Relaxed surfaces of Sb4Si3O12 (I-43d)

Miller indices refer to the conventional cell with roughly a = 10.2 Å. A slab's termination, or an adsorbate's site, needn't be the most stable one. Unless it was free, the lattice is the bulk crystal's, which may come from another functional.

A (110) slab (48 O, 16 Sb and 12 Si atoms), relaxed in r2SCAN+rVV10 with the first 36 atoms held:
76
Lattice="8.8487 0 0 -2.9496 8.3427 0 0 0 29.8956" pbc="T T F"
O 3.173 0.092 11.918
O 6.403 5.284 11.855
Si 2.212 4.693 12.238
O 3.799 4.363 12.41
O 1.979 6.293 12.438
Sb 0.923 1.305 12.687
O -2.726 7.758 12.77
O 6.123 0.492 12.93
Si -2.212 6.257 13.142
O 1.373 3.851 13.353
O -0.625 6.273 13.513
Sb 0.923 7.562 13.596
O -0.625 1.878 13.845
O 5.797 2.951 13.873
Si 6.637 1.564 14.045
O 1.979 0.937 14.365
O 5.797 5.713 14.428
Sb 0.181 4.171 14.948
Sb 4.605 4.171 14.948
O 6.403 0.937 15.531
O 1.373 5.713 15.468
Si 2.212 1.564 15.851
O 1.373 2.951 16.023
O 3.799 1.878 16.05
Sb 5.347 7.562 16.3
O 3.799 6.273 16.383
O 5.797 3.851 16.542
Si 2.212 6.257 16.754
O 1.698 0.492 16.966
O 1.698 7.758 17.125
Sb 5.347 1.305 17.208
O -0.625 4.363 17.485
O 6.403 6.293 17.458
Si 6.637 4.693 17.657
O 7.597 0.092 17.977
O 1.979 5.284 18.04
O 4.202 6.083 7.379
Sb 3.264 7.958 8.084
O 7.135 1.345 8.323
Si 5.063 5.827 8.711
O 6.685 5.839 8.661
Sb 2.271 3.168 9.118
O 0.677 2.066 9.232
O 4.625 7.278 9.413
O -0.175 7.529 9.474
Si 7.943 2.006 9.582
O 4.571 4.591 9.674
O 7.364 3.5 9.91
O 3.427 1.805 9.956
Sb -0.823 5.608 10.033
O 2.312 8.242 10.158
Si 3.638 0.223 10.356
O 1.762 4.186 10.749
O 7.772 1.117 10.951
Sb 5.319 3.591 11.261
Sb 3.963 7.71 11.464
Sb -0.461 7.71 18.432
Sb 0.895 3.591 18.635
O 3.347 1.117 18.944
O 6.187 4.186 19.146
Si 8.062 0.223 19.539
O -2.113 8.242 19.737
O 7.852 1.805 19.94
Sb 3.601 5.608 19.863
O 2.94 3.5 19.985
O 0.147 4.591 20.222
Si 3.519 2.006 20.314
O 4.25 7.529 20.422
O 0.2 7.278 20.483
O 5.102 2.066 20.663
Sb 6.695 3.168 20.778
Si 0.639 5.827 21.184
O 2.26 5.839 21.234
O 2.711 1.345 21.573
Sb -1.16 7.958 21.812
O -0.222 6.083 22.517

A (211) slab (72 O, 24 Sb and 18 Si atoms), relaxed in r2SCAN+rVV10 with the first 42 atoms held:
114
Lattice="8.8487 0 0 0 14.4499 0 0 0 26.7345" pbc="T T F"
Sb 6.822 0 11.311
Sb 2.398 7.225 11.311
O 4.648 8.66 11.252
O 0.224 13.015 11.252
O 2.847 2.018 11.516
O 7.272 5.207 11.516
Sb 1.656 3.612 11.836
Sb 6.08 3.612 11.836
O 7.597 7.808 11.928
O 3.173 13.867 11.928
O 5.274 1.075 12.028
O 0.849 6.15 12.028
O 1.698 8.82 12.328
O 6.123 12.855 12.328
Si 3.687 0.903 12.357
Si 8.111 6.322 12.357
O 6.403 10.255 12.773
O 1.979 11.42 12.773
O 7.878 0.52 12.949
O 3.454 6.705 12.949
Sb 5.347 8.577 13.141
Sb 0.923 13.098 13.141
O 7.272 3.093 13.377
O 2.847 4.132 13.377
Si 2.212 9.934 13.4
Si 6.637 11.741 13.4
O 3.799 9.735 13.714
O 8.223 11.94 13.714
Si 8.111 1.806 13.922
O 0.849 2.178 13.938
O 5.274 5.047 13.938
Si 3.687 5.419 13.922
O 3.454 1.103 13.958
O 7.878 6.122 13.958
O 1.373 9.763 14.787
O 5.797 11.912 14.787
Sb 2.398 2.261 15.227
Sb 6.822 4.964 15.227
O 7.597 1.435 15.423
O 3.173 5.79 15.423
Sb 5.347 0 15.483
Sb 0.923 7.225 15.483
Sb 7.913 0.152 7.244
Sb 3.488 7.073 7.244
O 8.503 9.349 7.423
O 4.079 12.326 7.423
O 1.945 8.154 7.719
O 6.369 13.521 7.719
O 4.063 0.492 7.961
O 8.488 6.733 7.961
Sb 7.149 10.594 8.012
Sb 2.725 11.081 8.012
O 7.357 1.73 8.165
O 2.932 5.495 8.165
Si 0.383 8.11 8.224
Si 4.807 13.565 8.224
O 4.657 7.812 8.659
O 0.233 13.863 8.659
O 3.469 2.954 8.755
O 7.893 4.271 8.755
Si 8.092 2.739 9.233
Si 3.668 4.486 9.233
Sb 2.591 1.322 9.266
O 0.826 2.406 9.268
O 5.25 4.819 9.268
Sb 7.016 5.903 9.266
O 3.972 10.275 9.279
O 8.396 11.4 9.279
O 6.497 9.514 9.564
O 2.072 12.161 9.564
Si 4.921 9.02 9.715
Si 0.497 12.655 9.715
O 0.455 8.506 9.823
O 4.88 13.169 9.823
O 7.357 2.498 10.668
O 2.933 4.727 10.668
Sb 8.497 9.458 11.362
Sb 4.072 12.217 11.362
O 5.651 9.148 15.413
O 1.227 12.527 15.413
O 8.139 8.399 15.823
O 3.715 13.276 15.823
Sb 4.443 10.767 15.87
Sb 0.018 10.908 15.87
O 1.691 0.575 16.047
O 6.115 6.65 16.047
O 0.676 3.228 16.319
O 5.101 3.997 16.319
Si 6.616 8.15 16.363
Si 2.191 13.525 16.363
O 4.421 1.402 16.52
O 8.846 5.823 16.52
O 1.742 7.972 17.196
O 6.166 13.703 17.196
Si 5.022 2.69 17.348
Si 0.597 4.535 17.348
O 1.392 10.607 17.283
O 5.816 11.068 17.283
Sb 8.305 1.956 17.528
Sb 3.881 5.269 17.528
O 3.812 9.536 17.789
O 8.237 12.139 17.789
O 6.417 2.204 17.926
O 1.992 5.021 17.926
O 6.51 8.596 17.921
O 2.086 13.079 17.921
Si 2.186 9.292 17.988
Si 6.61 12.382 17.988
O 3.977 3.375 18.364
O 8.401 3.85 18.364
Sb 5.466 9.875 19.041
Sb 1.042 11.8 19.041
O 1.795 9.792 19.474
O 6.219 11.883 19.474

A (100) slab (48 O, 16 Sb and 12 Si atoms), relaxed in r2SCAN+rVV10 with the first 36 atoms held:
76
Lattice="10.2176 0 0 0 10.2176 0 0 0 27.6946" pbc="T T F"
O 6.281 1.907 11.641
O 3.937 3.202 11.641
O 3.727 7.315 11.94
O 6.491 8.011 11.94
Sb 6.065 6.065 12.249
Sb 4.153 9.262 12.249
O 1.907 5.457 12.465
O 8.31 9.87 12.465
Si 5.109 2.554 12.57
O 8.011 5.756 12.675
O 2.206 9.571 12.675
Sb 8.619 1.599 12.891
Sb 1.599 3.51 12.891
O 0.348 1.172 13.2
O 9.87 3.937 13.2
O 4.462 1.382 13.499
O 5.756 3.727 13.499
Si 1.277 0 13.847
Si 8.94 5.109 13.847
O 5.756 6.491 14.195
O 4.462 8.835 14.195
O 9.87 6.281 14.494
O 0.348 9.045 14.494
Sb 1.599 6.707 14.803
Sb 8.619 8.619 14.803
O 2.206 0.647 15.019
O 8.011 4.462 15.019
Si 5.109 7.663 15.125
O 8.31 0.348 15.23
O 1.907 4.761 15.23
Sb 4.153 0.956 15.446
Sb 6.065 4.153 15.446
O 6.491 2.206 15.755
O 3.727 2.902 15.755
O 3.937 7.016 16.054
O 6.281 8.31 16.054
Sb 0.564 1.344 7.482
O 2.462 1.167 7.819
O 4.764 10.042 8.387
O 0.152 3.029 8.498
Si 3.275 0.176 8.902
O 0.141 0.76 9.334
O 2.283 9.249 9.431
Sb 5.887 1.159 9.575
Sb 3.232 3.451 9.818
Si 0.051 2.305 9.987
O 3.779 1.196 10.136
O 3.168 5.395 10.161
O 6.871 9.841 10.156
O 8.908 8.21 10.502
O 1.266 7.171 10.704
Sb 0.619 8.992 10.747
O 1.391 2.96 10.761
O 9.064 2.268 11.01
Si 7.671 8.944 11.237
Si 2.539 6.38 11.279
Si 7.679 1.271 16.416
Si 2.547 3.835 16.457
O 1.154 7.377 16.685
Sb 9.599 3.883 16.948
O 8.826 8.069 16.934
O 8.952 2.062 16.991
O 1.309 3.101 17.192
O 7.05 0.286 17.534
O 3.346 4.732 17.538
O 6.439 6.305 17.559
Si 10.167 7.414 17.708
Sb 6.986 8.56 17.876
Sb 4.331 6.268 18.12
O 7.934 4.14 18.264
O 10.076 5.868 18.361
Si 6.943 5.285 18.793
O 10.066 8.138 19.196
O 5.453 4.933 19.308
O 7.755 6.276 19.876
Sb 9.653 6.453 20.213

A (321) slab (96 O, 32 Sb and 24 Si atoms), relaxed in r2SCAN+rVV10 with the first 69 atoms held:
152
Lattice="8.8487 0 0 -2.9496 22.0726 0 0 0 26.9516" pbc="T T F"
O 1.373 22.036 11.213
O 1.373 7.87 11.299
O 4.648 13.692 11.351
Sb 0.923 19.413 11.417
O 6.403 5.806 11.494
O 5.797 8.891 11.496
O -0.102 2.075 11.619
Si 2.212 6.504 11.591
O 6.403 11.498 11.561
O 3.799 6.865 11.677
O 6.123 18.724 11.913
O 5.797 21.356 11.999
Sb -0.552 13.3 12.104
O 0.504 15.017 12.059
O 0.224 17.655 12.114
O -0.625 9.683 12.219
Si 6.637 10.051 12.274
O 4.928 16.161 12.279
O -0.625 20.333 12.324
O 1.979 10.735 12.442
Sb 3.13 0.788 12.615
Sb 7.555 0.788 12.615
O 4.322 2.415 12.602
Si 5.162 14.584 12.615
Si -2.212 20.102 12.615
Sb -0.552 4.435 12.782
O 6.749 14.329 12.885
O 1.698 5.855 12.995
Sb 5.347 6.703 12.958
Si 0.737 16.357 12.956
Sb 3.872 17.739 12.958
O 1.979 19.614 13.123
O 6.749 3.244 13.283
O 2.324 16.494 13.302
O 4.648 4.891 13.498
Sb 0.923 9.358 13.469
Si 5.162 3.35 13.639
O 6.123 10.132 13.818
O 4.322 14.153 13.944
O 1.373 22.059 14.03
O 7.597 5.809 14.082
Sb 3.872 11.53 14.148
O -0.102 1.007 14.227
O -2.446 19.995 14.224
O 0.504 3.615 14.292
Si 2.212 20.693 14.322
O -0.102 16.264 14.35
O 3.799 21.055 14.408
O 0.224 10.841 14.643
O -0.102 13.472 14.73
Sb 2.398 5.417 14.835
O 3.454 7.134 14.79
O 3.173 9.772 14.845
O 2.324 1.8 14.95
Si 0.737 2.168 15.004
O -0.971 8.278 15.01
O 2.324 12.45 15.055
O 4.928 2.852 15.173
Si -0.737 6.701 15.346
Si 0.737 12.219 15.346
Sb -1.294 14.978 15.346
Sb 3.13 14.978 15.346
O 4.322 16.604 15.332
Sb -0.552 18.624 15.513
O 0.849 6.445 15.616
Si 3.687 8.474 15.687
Sb 6.822 9.856 15.689
O 1.698 20.045 15.726
Sb 5.347 20.893 15.689
O -1.77 17.929 7.234
Sb 2.152 19.995 7.448
O -1.672 14.189 7.581
Sb 6.155 16.265 7.65
O 0.5 19.083 7.774
O -1.837 20.464 8.12
Si -1.068 19.049 8.213
O 3.315 18.908 8.613
O 1.758 21.44 8.678
Sb 0.753 5.086 8.779
Si -0.824 14.473 8.902
O 0.794 14.494 8.922
O 2.921 16.267 8.939
O -1.311 16.046 9.094
O 5.723 4.5 9.273
O 5.687 7.182 9.332
O 0.619 0.708 9.444
O 0.193 3.355 9.363
O 5.293 17.288 9.447
O 4.961 1.892 9.545
O 8.023 6.022 9.459
Si 3.654 17.596 9.517
Sb 5.646 21.062 9.595
O -1.067 18.612 9.809
Si 5.226 0.315 9.89
Si 6.44 5.787 9.855
Sb 0.256 8.764 9.929
O 1.424 10.298 9.878
O 6.811 0.094 10.118
Sb 5.356 12.36 10.126
Si 0.787 2.105 10.249
Sb 4.445 8.375 10.164
O -1.355 13.614 10.227
O 1.983 5.562 10.281
Sb 2.159 14.862 10.26
Sb 4.202 3.409 10.428
O 2.363 2.391 10.512
O 3.859 11.038 10.583
O 1.828 12.785 10.716
Si 2.264 11.262 10.919
Sb -1.927 17.182 10.91
O 3.201 17.916 11.048
O -2.103 17.379 15.84
O 5.276 8.685 15.943
O 4.937 11.852 15.919
O 4.695 19.071 16.271
Sb 3.778 1.475 16.372
Si 5.201 17.53 16.37
O 0.226 2.153 16.569
Sb 6.589 3.976 16.571
O 7.286 6.13 16.598
O 4.481 14.393 16.693
O 0.083 14.931 16.788
O -1.484 19.866 16.763
O 2.821 5.53 16.892
O 3.812 21.724 16.919
O 0.541 12.216 16.959
O 2.196 0.332 17.146
O 2.928 8.273 17.124
Si 5.228 12.94 17.13
O 6.844 13.289 17.085
O 0.399 17.561 17.051
O 6.018 2.26 17.536
O 3.185 3.016 17.575
O 2.429 15.88 17.569
O 5.223 4.779 17.679
Si 0.794 16.157 17.728
O 5.074 16.836 17.848
Sb 2.329 20.238 17.824
Si 3.659 4.519 17.943
Si -0.915 20.923 17.882
Si 6.503 0.821 18.088
Sb 2.017 6.824 18.14
Sb -0.345 13.46 18.287
O 0.444 20.271 18.396
Sb 0.812 1.387 18.51
O 4.682 12.956 18.62
Sb 4.082 15.29 18.603
O 2.308 22.07 18.744
O -2.054 21.418 18.905
O 7.784 1.098 18.998
O 0.288 15.47 19.094
O 3.099 5.396 19.217

A (321) slab (96 O, 32 Sb and 24 Si atoms), relaxed in r2SCAN+rVV10 with the first 69 atoms held:
152
Lattice="8.8487 0 0 -2.9496 22.0726 0 0 0 26.9516" pbc="T T F"
O 1.373 22.036 11.213
O 1.373 7.87 11.299
O 4.648 13.692 11.351
Sb 0.923 19.413 11.417
O 6.403 5.806 11.494
O 5.797 8.891 11.496
O -0.102 2.075 11.619
Si 2.212 6.504 11.591
O 6.403 11.498 11.561
O 3.799 6.865 11.677
O 6.123 18.724 11.913
O 5.797 21.356 11.999
Sb -0.552 13.3 12.104
O 0.504 15.017 12.059
O 0.224 17.655 12.114
O -0.625 9.683 12.219
Si 6.637 10.051 12.274
O 4.928 16.161 12.279
O -0.625 20.333 12.324
O 1.979 10.735 12.442
Sb 3.13 0.788 12.615
Sb 7.555 0.788 12.615
O 4.322 2.415 12.602
Si 5.162 14.584 12.615
Si -2.212 20.102 12.615
Sb -0.552 4.435 12.782
O 6.749 14.329 12.885
O 1.698 5.855 12.995
Sb 5.347 6.703 12.958
Si 0.737 16.357 12.956
Sb 3.872 17.739 12.958
O 1.979 19.614 13.123
O 6.749 3.244 13.283
O 2.324 16.494 13.302
O 4.648 4.891 13.498
Sb 0.923 9.358 13.469
Si 5.162 3.35 13.639
O 6.123 10.132 13.818
O 4.322 14.153 13.944
O 1.373 22.059 14.03
O 7.597 5.809 14.082
Sb 3.872 11.53 14.148
O -0.102 1.007 14.227
O -2.446 19.995 14.224
O 0.504 3.615 14.292
Si 2.212 20.693 14.322
O -0.102 16.264 14.35
O 3.799 21.055 14.408
O 0.224 10.841 14.643
O -0.102 13.472 14.73
Sb 2.398 5.417 14.835
O 3.454 7.134 14.79
O 3.173 9.772 14.845
O 2.324 1.8 14.95
Si 0.737 2.168 15.004
O -0.971 8.278 15.01
O 2.324 12.45 15.055
O 4.928 2.852 15.173
Si -0.737 6.701 15.346
Si 0.737 12.219 15.346
Sb -1.294 14.978 15.346
Sb 3.13 14.978 15.346
O 4.322 16.604 15.332
Sb -0.552 18.624 15.513
O 0.849 6.445 15.616
Si 3.687 8.474 15.687
Sb 6.822 9.856 15.689
O 1.698 20.045 15.726
Sb 5.347 20.893 15.689
O -1.756 17.926 7.239
Sb 2.163 19.991 7.449
O -1.658 14.205 7.577
Sb 6.168 16.261 7.649
O 0.509 19.087 7.786
O -1.83 20.46 8.129
Si -1.06 19.046 8.22
O 3.322 18.901 8.613
O 1.782 21.44 8.68
Sb 0.758 5.091 8.778
Si -0.813 14.478 8.906
O 0.804 14.499 8.922
O 2.938 16.258 8.943
O -1.304 16.049 9.101
O 5.723 4.495 9.278
O 5.682 7.176 9.33
O 0.621 0.708 9.444
O 0.205 3.354 9.361
O 4.961 1.893 9.545
O 8.022 6.014 9.457
O 5.303 17.291 9.452
Si 3.664 17.592 9.52
Sb 5.646 21.063 9.593
O -1.059 18.61 9.816
Si 5.232 0.319 9.896
Si 6.44 5.786 9.856
Sb 0.309 8.732 9.857
O 1.443 10.298 9.866
O 6.816 0.105 10.14
Sb 5.353 12.354 10.128
Sb 4.447 8.377 10.163
O -1.346 13.616 10.226
Si 0.79 2.105 10.25
O 1.983 5.553 10.288
Sb 2.167 14.857 10.266
Sb 4.203 3.412 10.425
O 2.366 2.38 10.523
O 3.863 11.039 10.593
O 1.832 12.785 10.715
Si 2.264 11.258 10.917
Sb -1.925 17.178 10.911
O 3.204 17.918 11.05
O -2.102 17.387 15.845
O 5.276 8.684 15.947
O 4.934 11.856 15.927
O 4.698 19.076 16.272
Sb 3.783 1.48 16.37
Si 5.199 17.531 16.371
O 0.223 2.144 16.571
Sb 6.592 3.981 16.567
O 7.285 6.126 16.598
O 4.482 14.4 16.694
O -1.491 19.896 16.746
O 0.082 14.937 16.789
O 2.849 5.54 16.889
O 3.87 21.699 16.941
O 0.541 12.221 16.96
O 2.925 8.277 17.124
Si 5.226 12.945 17.132
O 6.842 13.294 17.091
O 0.4 17.57 17.054
O 2.203 0.348 17.172
O 6.029 2.239 17.506
O 3.188 3.019 17.573
O 2.427 15.886 17.572
O 5.237 4.761 17.705
Si 0.792 16.162 17.73
O 5.072 16.841 17.849
Sb 2.311 20.214 17.816
Si 3.666 4.52 17.947
Si -0.922 20.934 17.887
Si 6.519 0.814 18.08
Sb 2.017 6.822 18.131
Sb -0.344 13.463 18.287
O 0.429 20.26 18.399
Sb 0.808 1.396 18.517
O 4.678 12.973 18.623
Sb 4.081 15.29 18.605
O 2.302 22.058 18.696
O -2.07 21.422 18.903
O 7.776 1.11 19.015
O 0.283 15.481 19.096
O 3.092 5.392 19.217
